Relaxed structures from a DFT study of interstitial H in amorphous In-Zn oxide (In:Zn = 2:1)

They can include metastable forms and reference structures, such as a clean host or a free molecule. Learned potentials proposed many of the starting structures, and made any amorphous part.

A periodic cell (HIn48O96Zn24, charge +1), relaxed in r2SCAN:
169
Lattice="13.0218 0 0 0 13.0218 0 0 0 13.0218" pbc="T T T"
O 3.626 4.819 0.17
O 2.659 1.084 0.302
In 0.019 7.541 0.269
O 2.211 7.645 0.409
H 9.014 1.648 0.545
O 5.016 2.056 0.583
O 10.939 8.04 0.591
O 2.588 10.936 0.586
Zn 12.814 4.637 0.783
Zn 9.849 6.359 0.867
Zn 3.304 9.212 0.898
O 0.38 12.783 0.937
In 5.833 5.967 1.02
Zn 7.249 8.736 0.969
O 6.376 12.316 0.997
In 6.804 2.848 1.076
In 3.157 3.017 1.057
O 10.843 4.34 1.099
O 9.771 0.406 1.172
O 0.941 3.18 1.243
O 5.245 9.356 1.266
In 8.396 11.782 1.27
O 7.767 6.896 1.487
O 11.502 10.544 1.471
In 2.503 12.594 1.8
O 0.373 6.24 1.905
O 8.539 9.796 2.039
In 2.436 6.665 2.329
O 6.195 4.355 2.499
In 10.566 8.941 2.465
In 12.347 12.041 2.549
O 4.524 6.647 2.611
O 7.312 1.731 2.79
O 10.421 6.512 2.841
O 2.976 4.071 2.888
O 2.752 8.832 2.86
Zn 9.369 0.815 3.122
In 10.473 4.263 3.145
In 5.951 12.782 3.084
O 3.851 0.132 3.203
In 4.89 8.81 3.285
O 8.096 12.281 3.344
O 1.227 11.618 3.358
O 12.412 8.682 3.623
In 8.439 6.822 3.665
O 0.968 1.377 3.775
In 1.237 3.445 3.83
In 4.637 4.835 3.827
In 12.593 6.577 3.86
O 5.775 10.685 3.858
O 11.146 12.877 3.91
O 10.325 2.343 3.973
O 8.639 4.774 4.039
O 6.855 8.133 3.973
O 12.377 4.471 4.083
In 1.262 9.678 4.067
In 7.282 3.229 4.234
In 7.906 10.188 4.165
O 1.71 6.461 4.275
O 9.576 8.719 4.321
Zn 12.164 1.479 4.395
Zn 2.358 0.056 4.618
O 5.387 3.377 5.263
O 5.884 12.924 5.295
O 4.329 8.776 5.409
O 4.784 6.101 5.469
In 11.289 8.82 5.636
O 9.015 11.324 5.616
Zn 10.904 11.902 5.617
O 8.061 2.002 5.745
O 1.576 4.084 5.784
O 11.627 6.729 5.819
In 2.814 7.267 5.838
O 12.329 10.601 5.78
In 4.875 10.94 5.818
Zn 7.805 13.006 5.777
Zn 4.968 1.502 5.926
O 1.315 8.745 5.909
O 2.774 11.463 5.898
In 6.203 7.784 5.958
O 3.065 1.191 6.082
In 10.119 2.38 6.207
O 12.298 2.418 6.153
O 7.956 6.653 6.386
In 12.616 4.603 6.458
O 6.782 9.802 6.474
O 10.735 0.373 6.803
Zn 9.876 6.415 6.788
Zn 2.124 2.648 6.888
O 10.49 4.42 6.914
In 4.835 4.73 7.038
In 1.104 10.442 7.123
O 9.942 8.804 7.292
Zn 12.697 0.985 7.425
In 8.502 10.537 7.5
Zn 2.865 12.828 7.452
Zn 7.345 2.591 7.567
O 3.134 6.184 7.619
O 7.94 12.683 7.736
O 5.777 1.493 7.754
O 0.91 12.479 7.792
O 5.658 7.563 8.034
O 4.837 11.178 8.001
O 3.641 3.402 8.055
O 6.623 4.393 8.058
O 9.167 2.291 8.213
O 0.364 5.181 8.299
O 1.155 2.184 8.522
In 7.352 6.327 8.451
Zn 5.815 9.486 8.497
O 2.442 9.403 8.602
In 9.774 0.229 8.724
O 12.721 10.26 8.831
In 6.155 12.666 8.848
In 9.763 4.138 8.941
O 9.457 6.22 8.864
In 10.947 9.192 9.05
In 2.281 4.646 9.083
In 3.647 7.561 9.089
O 9.85 11.067 9.109
O 3.585 0.088 9.235
Zn 4.802 2.211 9.215
O 11.761 0.824 9.275
O 7.121 10.641 9.307
O 12.191 7.699 9.813
In 0.024 12.211 9.751
Zn 2.377 1.444 9.938
In 3.599 10.964 9.886
In 12.752 2.521 10.133
In 0.883 8.963 10.086
O 3.98 5.452 10.239
In 12.776 5.745 10.247
O 4.663 9.043 10.183
O 11.325 4.082 10.293
O 1.92 7.158 10.413
O 6.224 1.025 10.502
O 7.33 6.888 10.49
O 8.552 3.639 10.641
O 9.108 0.356 10.73
O 1.123 4.039 10.733
Zn 9.393 7.089 10.718
O 1.633 11.02 10.651
In 8.433 10.621 10.844
Zn 7.904 1.847 10.94
O 3.87 2.427 10.899
O 9.837 8.955 10.884
O 0.893 0.854 11.028
Zn 6.072 8.204 11.3
Zn 7.606 5.188 11.442
Zn 4.658 4.096 11.573
O 11.981 11.715 11.602
O 4.665 11.761 11.562
In 4.658 0.742 12.037
In 3.16 6.458 11.971
O 9.418 5.748 12.124
In 10.551 0.146 12.214
O 11.619 2.022 12.175
In 10.216 3.734 12.179
O 0.069 9.277 12.16
O 7.069 9.634 12.221
O 12.599 5.828 12.302
O 5.053 7.155 12.538
In 11.021 9.858 12.47
O 9.431 11.266 12.524
O 6.349 4.397 12.616
In 0.851 11.217 12.563
In 0.567 1.595 12.976
O 8.578 2.387 13.018
Zn 5.591 10.832 12.977

A periodic cell (HIn48O96Zn24, charge +1), relaxed in HSE06:
169
Lattice="13.0218 0 0 0 13.0218 0 0 0 13.0218" pbc="T T T"
O 8.554 2.395 0.013
O 3.603 4.814 0.167
O 2.646 1.086 0.319
In 0.047 7.557 0.254
O 2.218 7.662 0.417
H 8.985 1.65 0.541
O 5.004 2.063 0.54
O 10.978 8.054 0.589
O 2.552 10.935 0.603
Zn 12.836 4.658 0.781
Zn 9.966 6.332 0.832
Zn 3.311 9.233 0.916
O 0.371 12.781 0.936
In 5.799 5.961 1.017
Zn 7.234 8.747 0.965
O 6.404 12.29 1.027
O 9.761 0.398 1.149
In 6.773 2.849 1.081
In 3.147 3.015 1.058
O 10.86 4.335 1.093
O 0.948 3.185 1.207
O 5.243 9.37 1.292
In 8.416 11.774 1.267
O 7.705 6.902 1.468
O 11.486 10.549 1.482
In 2.496 12.593 1.796
O 0.384 6.274 1.908
O 8.552 9.792 2.03
In 2.428 6.733 2.346
O 6.176 4.358 2.494
In 10.588 8.931 2.46
In 12.353 12.033 2.545
O 4.501 6.635 2.615
O 7.297 1.744 2.787
O 10.411 6.511 2.81
O 3.003 3.971 2.925
O 2.77 8.851 2.885
Zn 9.379 0.821 3.1
In 10.479 4.266 3.141
In 5.966 12.75 3.091
O 3.863 0.079 3.186
In 4.914 8.806 3.301
O 8.114 12.281 3.337
O 1.216 11.605 3.355
In 8.415 6.815 3.554
O 12.423 8.668 3.628
O 0.968 1.385 3.781
In 1.242 3.438 3.85
In 4.629 4.825 3.825
In 12.612 6.573 3.872
O 5.815 10.664 3.891
O 11.161 12.871 3.901
O 10.322 2.354 3.965
O 8.632 4.786 3.998
O 6.871 8.118 3.998
O 12.384 4.477 4.055
In 1.257 9.68 4.068
In 7.934 10.184 4.139
In 7.29 3.234 4.223
O 1.724 6.469 4.28
O 9.584 8.714 4.293
Zn 12.16 1.48 4.392
Zn 2.393 0.057 4.615
O 5.412 3.386 5.262
O 5.885 12.917 5.286
O 4.359 8.764 5.411
O 4.775 6.089 5.465
In 11.259 8.803 5.632
O 9 11.297 5.616
Zn 10.895 11.896 5.61
O 8.071 2.015 5.735
O 1.539 4.082 5.792
O 11.613 6.724 5.803
In 2.834 7.28 5.834
O 12.305 10.568 5.8
In 4.891 10.931 5.834
Zn 7.801 13.005 5.781
Zn 4.977 1.505 5.919
O 1.358 8.771 5.903
O 2.801 11.463 5.903
In 6.222 7.775 5.979
O 3.073 1.2 6.086
In 10.118 2.372 6.21
O 12.277 2.415 6.151
In 12.605 4.59 6.475
O 7.933 6.64 6.454
O 6.764 9.786 6.54
O 10.726 0.368 6.803
Zn 9.855 6.387 6.793
Zn 2.123 2.652 6.893
O 10.496 4.406 6.926
In 4.834 4.742 7.035
In 1.097 10.44 7.127
O 9.949 8.812 7.305
Zn 12.687 0.982 7.433
Zn 2.863 12.824 7.448
In 8.504 10.534 7.506
Zn 7.342 2.605 7.553
O 3.135 6.217 7.62
O 5.786 1.484 7.75
O 7.955 12.677 7.734
O 0.904 12.462 7.788
O 3.623 3.434 8.048
O 5.649 7.553 8.05
O 4.844 11.212 8.016
O 6.594 4.392 8.073
O 9.166 2.294 8.208
O 0.364 5.202 8.293
O 1.125 2.174 8.51
In 7.331 6.312 8.481
Zn 5.821 9.5 8.495
O 2.435 9.428 8.608
In 9.78 0.224 8.724
O 12.722 10.264 8.845
In 6.183 12.667 8.842
O 9.44 6.185 8.878
In 9.764 4.122 8.953
In 10.959 9.195 9.049
In 2.28 4.687 9.076
In 3.641 7.59 9.089
O 9.844 11.056 9.11
O 3.558 0.098 9.242
Zn 4.777 2.199 9.181
O 11.764 0.812 9.279
O 7.132 10.655 9.322
In 0.03 12.213 9.75
O 12.21 7.7 9.8
Zn 2.353 1.46 9.932
In 3.599 10.985 9.89
In 12.748 2.518 10.131
In 0.885 8.975 10.086
O 3.956 5.463 10.248
In 12.76 5.741 10.238
O 4.664 9.065 10.169
O 11.326 4.071 10.296
O 1.95 7.205 10.428
O 6.226 1 10.496
O 7.331 6.876 10.506
O 9.139 0.384 10.723
O 8.561 3.629 10.654
O 1.111 4.048 10.693
Zn 9.388 7.077 10.713
O 1.633 11.034 10.652
In 8.441 10.576 10.844
Zn 7.898 1.836 10.945
O 3.871 2.427 10.875
O 9.86 8.945 10.886
O 0.877 0.872 11.035
Zn 6.052 8.195 11.299
Zn 7.621 5.178 11.472
Zn 4.634 4.099 11.576
O 11.985 11.723 11.608
O 4.623 11.775 11.59
In 4.637 0.757 12.002
In 3.155 6.464 11.979
O 9.441 5.732 12.123
In 10.551 0.143 12.206
O 11.612 2.016 12.181
In 10.211 3.707 12.182
O 0.068 9.293 12.158
O 7.058 9.631 12.213
O 12.634 5.851 12.293
O 5.031 7.162 12.549
In 11.03 9.869 12.474
O 9.43 11.257 12.507
O 6.334 4.404 12.623
In 0.851 11.228 12.554
In 0.559 1.59 12.983
Zn 5.604 10.849 12.975

A periodic cell (HIn48O96Zn24, charge -1), relaxed in r2SCAN:
169
Lattice="13.0218 0 0 0 13.0218 0 0 0 13.0218" pbc="T T T"
O 3.553 4.794 0.205
In 12.989 7.568 0.286
O 2.667 1.077 0.355
O 2.179 7.675 0.415
O 10.879 7.998 0.591
O 5.054 2.031 0.668
O 2.5 10.921 0.65
Zn 12.806 4.63 0.771
Zn 9.77 6.329 0.916
Zn 3.293 9.23 0.901
O 0.363 12.822 0.931
In 6.925 2.76 1.036
Zn 7.254 8.68 1.01
O 6.42 12.301 1
In 3.191 2.987 1.132
O 10.84 4.344 1.115
In 5.863 5.915 1.069
O 0.95 3.19 1.272
O 5.226 9.358 1.266
In 8.431 11.733 1.265
O 10.189 0.023 1.398
O 7.774 6.852 1.532
O 11.651 10.393 1.456
O 0.376 6.243 1.899
In 2.401 12.586 1.864
O 8.567 9.757 2.041
In 2.437 6.698 2.327
In 12.078 12.154 2.384
O 6.199 4.274 2.51
In 10.565 8.88 2.476
O 4.518 6.625 2.632
O 7.37 1.673 2.808
O 10.417 6.5 2.909
O 2.726 8.848 2.882
O 3.028 3.993 2.962
In 10.463 4.232 3.149
In 5.959 12.769 3.089
O 3.84 0.106 3.207
Zn 9.373 0.774 3.154
In 4.872 8.836 3.282
O 8.105 12.226 3.332
O 1.076 11.691 3.359
O 12.424 8.641 3.634
O 1.012 1.41 3.838
In 12.604 6.532 3.85
O 5.739 10.711 3.837
In 1.246 3.471 3.855
In 4.671 4.816 3.865
In 8.486 6.82 3.876
O 6.846 8.128 3.927
O 10.33 2.32 3.992
In 1.2 9.762 4.031
O 11.173 12.874 4.022
O 12.372 4.436 4.079
O 8.643 4.735 4.07
In 7.289 3.184 4.235
In 7.897 10.187 4.191
O 1.724 6.415 4.267
Zn 12.203 1.45 4.439
O 9.617 8.745 4.36
Zn 2.394 0.1 4.644
O 5.446 3.409 5.327
O 5.896 12.936 5.337
O 4.307 8.804 5.404
O 4.769 6.125 5.471
In 11.418 8.796 5.62
O 9.042 11.325 5.654
Zn 10.932 11.876 5.676
O 8.046 1.965 5.776
O 1.553 4.103 5.818
O 11.718 6.686 5.825
In 2.8 7.285 5.819
O 12.387 10.613 5.798
In 6.174 7.814 5.918
O 1.325 8.787 5.876
In 4.928 10.957 5.859
Zn 7.799 12.97 5.919
Zn 5.03 1.547 5.995
O 2.837 11.508 5.967
O 3.118 1.238 6.109
In 10.109 2.368 6.222
O 12.283 2.412 6.19
O 8.044 6.793 6.276
O 6.818 9.838 6.271
In 12.597 4.606 6.48
O 10.706 0.356 6.845
Zn 2.191 2.705 6.906
O 10.471 4.443 6.928
Zn 9.957 6.488 6.855
In 1.12 10.461 7.145
In 4.91 4.895 7.151
O 10.124 8.72 7.254
Zn 12.691 0.987 7.449
In 8.557 10.341 7.448
Zn 2.844 12.883 7.465
Zn 7.358 2.743 7.579
O 3.077 6.213 7.626
O 5.832 1.575 7.831
O 0.916 12.497 7.829
O 7.875 12.487 7.846
O 6.767 4.595 8.026
O 5.572 7.483 7.954
O 3.719 3.478 8.08
O 5.049 11.09 8.132
O 9.165 2.286 8.191
O 0.343 5.157 8.328
O 1.222 2.225 8.542
In 7.459 6.65 8.474
O 2.459 9.447 8.616
Zn 5.914 9.423 8.604
In 9.745 0.196 8.745
In 9.707 4.162 8.942
O 9.506 6.278 8.9
O 12.707 10.274 8.855
O 7.745 9.102 8.993
In 6.125 12.781 8.969
In 2.256 4.625 9.106
In 3.627 7.579 9.093
In 10.935 9.162 9.098
O 9.808 11.026 9.12
O 3.642 0.046 9.218
O 11.782 0.829 9.26
Zn 4.852 2.34 9.302
O 12.242 7.68 9.756
In 13.02 12.211 9.803
Zn 2.405 1.411 9.928
In 3.616 10.952 9.92
In 12.735 2.518 10.149
In 0.877 8.98 10.106
O 4.699 9.023 10.206
O 11.276 4.061 10.306
O 3.946 5.432 10.269
In 12.706 5.719 10.257
H 6.915 11.54 10.264
O 1.961 7.216 10.435
O 6.149 1.191 10.588
O 8.49 3.653 10.571
O 7.293 6.802 10.571
O 9.198 0.526 10.71
In 8.312 10.423 10.712
O 1.63 11.022 10.693
O 1.084 4.047 10.758
Zn 9.337 7.068 10.82
O 3.796 2.432 10.947
O 9.88 8.905 10.945
O 0.916 0.86 11.023
Zn 7.88 1.864 11.09
Zn 7.552 5.103 11.429
Zn 6.047 8.1 11.361
Zn 4.614 4.09 11.631
O 4.583 11.77 11.648
O 11.937 11.762 11.654
In 3.119 6.439 12.005
In 4.616 0.758 12.115
O 0.001 9.272 12.13
O 11.649 2.037 12.199
In 10.127 3.653 12.218
O 9.376 5.686 12.169
In 10.452 0.224 12.301
O 12.633 5.847 12.308
O 7.044 9.537 12.251
O 9.32 11.279 12.433
In 10.947 9.9 12.494
O 6.306 4.359 12.649
O 5.009 7.101 12.611
In 0.784 11.194 12.604
O 8.609 2.288 12.945
In 0.591 1.622 12.969
Zn 5.636 10.824 12.969

A periodic cell (HIn48O96Zn24, charge -1), relaxed in HSE06:
169
Lattice="13.0218 0 0 0 13.0218 0 0 0 13.0218" pbc="T T T"
O 3.547 4.807 0.215
In 0.006 7.58 0.266
O 2.658 1.079 0.372
O 2.197 7.693 0.42
O 5.038 2.053 0.623
O 10.932 8.013 0.586
O 2.489 10.938 0.646
Zn 12.832 4.648 0.772
Zn 9.919 6.299 0.854
Zn 3.298 9.261 0.917
O 0.354 12.817 0.925
In 6.893 2.771 1.047
Zn 7.229 8.706 1
O 6.46 12.28 1.036
In 3.176 2.993 1.127
O 10.863 4.331 1.105
In 5.817 5.91 1.056
O 0.964 3.191 1.228
O 5.225 9.376 1.292
In 8.461 11.717 1.284
O 10.185 0.027 1.382
O 7.722 6.862 1.506
O 11.603 10.408 1.468
O 0.39 6.279 1.901
In 2.393 12.585 1.864
O 8.566 9.744 2.052
In 2.431 6.763 2.34
In 12.08 12.152 2.378
O 6.192 4.292 2.508
In 10.576 8.874 2.468
O 4.495 6.614 2.633
O 7.357 1.691 2.81
O 10.414 6.492 2.844
O 2.736 8.872 2.901
O 3.051 3.897 3
Zn 9.375 0.789 3.134
In 10.476 4.235 3.142
In 5.978 12.734 3.1
O 3.853 0.054 3.191
In 4.888 8.834 3.299
O 1.059 11.669 3.335
O 8.124 12.224 3.346
In 8.43 6.804 3.626
O 12.419 8.626 3.641
O 1.015 1.416 3.846
In 1.257 3.463 3.887
In 4.662 4.807 3.857
In 12.629 6.53 3.859
O 5.775 10.688 3.862
O 10.322 2.339 3.989
O 12.387 4.443 4.041
O 8.635 4.761 4.021
O 6.845 8.096 3.954
In 1.183 9.763 4.034
O 11.186 12.877 4.011
In 7.301 3.195 4.231
In 7.913 10.171 4.205
O 1.742 6.424 4.269
O 9.599 8.699 4.326
Zn 12.2 1.455 4.442
Zn 2.438 0.111 4.642
O 5.46 3.406 5.312
O 5.903 12.924 5.329
O 4.342 8.782 5.406
O 4.761 6.103 5.471
In 11.363 8.774 5.606
O 9.05 11.29 5.666
Zn 10.936 11.877 5.67
O 8.056 1.98 5.769
O 1.516 4.106 5.834
O 11.697 6.675 5.805
In 2.824 7.295 5.814
O 12.363 10.566 5.807
In 6.203 7.795 5.948
O 1.372 8.808 5.864
In 4.946 10.943 5.872
Zn 7.803 12.963 5.92
Zn 5.032 1.538 5.985
O 2.869 11.507 5.966
O 3.117 1.25 6.118
In 10.11 2.364 6.228
O 12.265 2.42 6.186
O 6.825 9.825 6.291
O 7.976 6.752 6.433
In 12.58 4.611 6.499
O 10.702 0.358 6.846
Zn 2.168 2.706 6.923
O 10.472 4.434 6.941
Zn 9.906 6.476 6.857
In 4.876 4.871 7.129
In 1.11 10.447 7.143
O 10.122 8.712 7.27
Zn 12.683 0.991 7.462
In 8.559 10.341 7.469
Zn 2.834 12.872 7.457
Zn 7.352 2.722 7.577
O 3.083 6.242 7.626
O 5.822 1.554 7.825
O 0.903 12.467 7.811
O 7.89 12.495 7.848
O 5.56 7.505 7.983
O 3.675 3.495 8.087
O 6.678 4.537 8.071
O 5.062 11.114 8.142
O 9.166 2.288 8.19
O 0.345 5.184 8.327
O 1.17 2.182 8.525
In 7.403 6.553 8.504
Zn 5.922 9.433 8.614
O 2.452 9.465 8.615
In 9.749 0.193 8.751
O 9.478 6.236 8.918
O 12.711 10.262 8.864
In 9.721 4.144 8.957
O 7.746 9.177 9.042
In 6.148 12.782 8.973
In 2.257 4.684 9.114
In 3.623 7.623 9.078
In 10.944 9.162 9.099
O 9.829 11.034 9.118
O 3.613 0.043 9.22
O 11.78 0.809 9.273
Zn 4.843 2.342 9.28
O 12.251 7.68 9.774
In 0.002 12.202 9.788
Zn 2.382 1.418 9.915
In 3.621 10.973 9.923
In 0.88 8.984 10.109
In 12.732 2.502 10.153
O 4.686 9.052 10.207
O 11.285 4.043 10.311
O 3.928 5.435 10.289
In 12.685 5.708 10.253
H 6.939 11.594 10.301
O 2 7.259 10.444
O 6.145 1.198 10.575
O 8.504 3.646 10.58
O 7.285 6.793 10.577
O 9.215 0.531 10.719
O 1.071 4.043 10.717
In 8.328 10.442 10.719
O 1.633 11.031 10.681
Zn 9.324 7.075 10.792
O 3.787 2.43 10.925
O 9.899 8.911 10.944
O 0.904 0.862 11.031
Zn 7.881 1.856 11.106
Zn 6.044 8.117 11.347
Zn 7.577 5.096 11.459
Zn 4.592 4.088 11.64
O 11.949 11.755 11.648
O 4.572 11.796 11.658
In 3.137 6.461 12.009
In 4.595 0.78 12.083
O 0.021 9.292 12.139
O 11.64 2.021 12.205
In 10.12 3.626 12.222
O 9.407 5.68 12.151
O 7.038 9.555 12.242
In 10.471 0.198 12.291
O 12.674 5.864 12.301
O 9.338 11.266 12.444
In 10.967 9.9 12.488
O 5.009 7.125 12.614
In 0.801 11.216 12.581
O 6.293 4.376 12.652
In 0.586 1.612 12.971
O 8.575 2.329 12.962
Zn 5.654 10.854 12.967

A periodic cell (HIn48O96Zn24, charge +1), relaxed in r2SCAN:
169
Lattice="13.0218 0 0 0 13.0218 0 0 0 13.0218" pbc="T T T"
In 0.567 1.578 0.014
O 3.667 4.822 0.175
O 2.695 1.103 0.308
In 0.036 7.579 0.268
O 2.224 7.625 0.403
O 2.633 10.94 0.546
O 5.09 2.062 0.581
O 10.97 8.139 0.617
Zn 12.815 4.641 0.748
Zn 9.923 6.387 0.84
Zn 7.207 8.681 0.939
Zn 3.297 9.195 0.882
In 6.973 2.753 0.968
In 5.841 5.888 1.002
O 6.279 12.328 0.982
O 0.465 12.769 1.036
In 3.221 3.017 1.067
O 10.84 4.355 1.084
O 5.241 9.352 1.247
In 8.237 11.678 1.231
O 10.008 0.113 1.319
O 0.955 3.194 1.264
O 7.752 6.867 1.473
H 10.534 12.313 1.49
O 11.375 10.75 1.568
In 2.606 12.578 1.779
O 0.382 6.241 1.886
O 8.489 9.742 2.034
In 2.456 6.601 2.315
O 6.205 4.258 2.458
In 10.553 9.021 2.478
O 4.551 6.614 2.598
In 12.55 12.006 2.736
O 7.429 1.702 2.757
O 10.435 6.534 2.816
O 2.788 8.792 2.824
O 2.966 4.113 2.88
In 10.47 4.256 3.123
In 5.945 12.782 3.099
O 3.872 0.211 3.208
Zn 9.328 0.789 3.167
In 4.904 8.788 3.269
O 8.075 12.228 3.282
O 1.413 11.54 3.409
In 8.445 6.832 3.608
O 12.431 8.723 3.593
O 0.945 1.335 3.777
In 1.218 3.418 3.786
In 4.674 4.812 3.81
In 12.566 6.59 3.816
O 5.74 10.686 3.847
O 11.183 12.863 3.93
O 10.322 2.333 3.964
O 8.645 4.788 4.019
O 6.855 8.121 3.971
O 12.372 4.476 4.056
In 1.337 9.574 4.081
In 7.295 3.221 4.181
In 7.88 10.179 4.199
O 1.681 6.547 4.26
O 9.584 8.743 4.326
Zn 12.146 1.491 4.421
Zn 2.389 0.055 4.626
O 5.407 3.372 5.246
O 5.887 12.931 5.292
O 4.32 8.77 5.401
O 4.774 6.093 5.459
In 11.315 8.839 5.628
O 9.006 11.372 5.605
Zn 10.899 11.918 5.64
O 8.059 2.021 5.728
O 1.571 4.094 5.739
Zn 7.791 0.017 5.811
O 11.637 6.75 5.79
In 2.815 7.246 5.847
O 12.338 10.627 5.779
In 4.879 10.931 5.829
Zn 4.966 1.513 5.927
In 6.199 7.781 5.956
O 1.325 8.75 5.961
O 2.796 11.488 5.95
O 3.057 1.224 6.073
In 10.115 2.419 6.2
O 12.298 2.452 6.16
In 12.622 4.638 6.439
O 7.955 6.676 6.404
O 6.813 9.815 6.399
O 10.746 0.406 6.802
Zn 9.88 6.459 6.785
Zn 2.105 2.678 6.884
O 10.494 4.461 6.901
In 4.835 4.729 7.031
In 1.1 10.476 7.136
O 9.965 8.82 7.281
Zn 12.691 1.03 7.449
In 8.508 10.544 7.484
Zn 2.838 12.872 7.454
Zn 7.348 2.625 7.57
O 3.135 6.187 7.63
O 5.786 1.51 7.743
O 7.933 12.688 7.739
O 0.886 12.511 7.813
O 3.633 3.41 8.048
O 6.618 4.422 8.046
O 5.655 7.588 8.034
O 4.869 11.169 8.012
O 9.18 2.322 8.185
O 0.357 5.196 8.299
O 1.157 2.219 8.547
In 7.365 6.345 8.455
Zn 5.815 9.481 8.536
O 2.441 9.437 8.62
In 9.769 0.256 8.698
In 9.782 4.175 8.929
O 9.483 6.27 8.864
O 12.718 10.282 8.852
In 6.158 12.679 8.854
In 2.272 4.644 9.092
In 3.637 7.579 9.092
In 10.948 9.202 9.057
O 9.867 11.081 9.082
O 3.583 0.105 9.217
Zn 4.793 2.211 9.208
O 11.745 0.864 9.3
O 7.15 10.621 9.282
O 12.2 7.724 9.839
In 12.997 12.235 9.775
In 3.584 10.984 9.866
Zn 2.371 1.442 9.957
In 0.884 8.995 10.114
In 12.753 2.541 10.183
O 3.978 5.449 10.238
O 4.653 9.053 10.204
O 11.307 4.084 10.325
In 12.752 5.755 10.253
O 1.935 7.197 10.429
O 6.206 1.054 10.479
O 8.501 3.707 10.545
O 7.351 6.942 10.48
O 1.617 11.063 10.649
O 9.021 0.319 10.656
Zn 9.413 7.131 10.727
O 1.112 4.08 10.754
In 8.45 10.665 10.824
O 3.861 2.436 10.9
O 9.864 9.009 10.917
Zn 7.878 1.894 10.967
O 0.896 0.866 11.067
Zn 6.081 8.225 11.304
Zn 7.607 5.229 11.415
O 4.671 11.783 11.52
Zn 4.686 4.091 11.557
O 11.94 11.82 11.67
In 4.684 0.76 12.038
In 3.191 6.462 11.965
O 9.423 5.777 12.122
In 10.398 0.305 12.194
O 11.635 2.038 12.216
In 10.124 3.704 12.195
O 0.073 9.353 12.208
O 7.072 9.675 12.224
O 12.577 5.877 12.308
O 5.093 7.137 12.537
In 11.026 9.967 12.504
O 9.38 11.344 12.533
O 6.384 4.371 12.579
In 0.867 11.297 12.561
O 8.648 2.236 12.835
Zn 5.524 10.812 12.938
